Relaxed crystal structures

Th5O8Te2 (I4/mmm), relaxed in r2SCAN+rVV10:
{"group": "I4/mmm", "cell": {"a": 3.976, "c": 34.242}, "sites": [["Th", "2a", 0, 0, 0], ["Th", "4e", 0, 0, 0.4187], ["Th", "4e", 0, 0, 0.1611], ["O", "8g", 0, 0.5, 0.0406], ["O", "8g", 0, 0.5, 0.1215], ["Te", "4e", 0, 0, 0.2913]]}

BiTh3O5 (P4/nmm), relaxed in r2SCAN+rVV10:
{"group": "P4/nmm", "origin": 2, "cell": {"a": 3.985, "c": 19.321}, "sites": [["Th", "2c", 0.25, 0.25, 0.0719], ["Th", "2c", 0.25, 0.25, 0.7843], ["Th", "2c", 0.25, 0.25, 0.3569], ["O", "2a", 0.75, 0.25, 0], ["O", "4f", 0.75, 0.25, 0.1438], ["O", "4f", 0.75, 0.25, 0.2872], ["Bi", "2c", 0.25, 0.25, 0.5487]]}

Th3SbO5 (P4/nmm), relaxed in r2SCAN+rVV10:
{"group": "P4/nmm", "origin": 2, "cell": {"a": 3.971, "c": 19.084}, "sites": [["Th", "2c", 0.25, 0.25, 0.073], ["Th", "2c", 0.25, 0.25, 0.3624], ["Th", "2c", 0.25, 0.25, 0.7811], ["Sb", "2c", 0.25, 0.25, 0.5459], ["O", "2a", 0.75, 0.25, 0], ["O", "4f", 0.75, 0.25, 0.1459], ["O", "4f", 0.75, 0.25, 0.2914]]}

Th3AsO5 (C2/m), relaxed in r2SCAN+rVV10:
{"group": "C2/m", "cell": {"a": 5.581, "b": 5.64, "c": 18.348, "beta": 94.09}, "sites": [["Th", "4i", 0.2679, 0, 0.0761], ["Th", "4i", 0.8033, 0, 0.2284], ["Th", "4i", 0.3299, 0, 0.379], ["O", "4g", 0, 0.25, 0], ["O", "8j", 0.0359, 0.2501, 0.1523], ["O", "8j", 0.0721, 0.2518, 0.304], ["As", "4i", 0.8521, 0, 0.45]]}

Th5O8Te2 (I4/mmm), relaxed in PBEsol:
{"group": "I4/mmm", "cell": {"a": 3.964, "c": 32.886}, "sites": [["Th", "2a", 0, 0, 0], ["Th", "4e", 0, 0, 0.4159], ["Th", "4e", 0, 0, 0.1665], ["O", "8g", 0, 0.5, 0.042], ["O", "8g", 0, 0.5, 0.1257], ["Te", "4e", 0, 0, 0.2854]]}

Th2PaSbO5 (P4/nmm), relaxed in r2SCAN+rVV10:
{"group": "P4/nmm", "origin": 2, "cell": {"a": 3.945, "c": 18.641}, "sites": [["Th", "2c", 0.25, 0.25, 0.075], ["Th", "2c", 0.25, 0.25, 0.775], ["Pa", "2c", 0.25, 0.25, 0.3703], ["O", "2a", 0.75, 0.25, 0], ["O", "4f", 0.75, 0.25, 0.15], ["O", "4f", 0.75, 0.25, 0.2995], ["Sb", "2c", 0.25, 0.25, 0.5457]]}

Th2PaO5Te (P4/nmm), relaxed in r2SCAN+rVV10:
{"group": "P4/nmm", "origin": 2, "cell": {"a": 3.944, "c": 19.708}, "sites": [["Th", "2c", 0.25, 0.25, 0.071], ["Th", "2c", 0.25, 0.25, 0.7875], ["Pa", "2c", 0.25, 0.25, 0.3488], ["O", "2a", 0.75, 0.25, 0], ["O", "4f", 0.75, 0.25, 0.1418], ["O", "4f", 0.75, 0.25, 0.284], ["Te", "2c", 0.25, 0.25, 0.5692]]}

Th2PaSbO5 (P4/nmm), relaxed in r2SCAN+rVV10:
{"group": "P4/nmm", "origin": 2, "cell": {"a": 3.934, "c": 18.951}, "sites": [["Th", "2c", 0.25, 0.25, 0.0739], ["Pa", "2c", 0.25, 0.25, 0.7795], ["Th", "2c", 0.25, 0.25, 0.3643], ["O", "2a", 0.75, 0.25, 0], ["O", "4f", 0.75, 0.25, 0.1476], ["O", "4f", 0.75, 0.25, 0.2879], ["Sb", "2c", 0.25, 0.25, 0.5485]]}
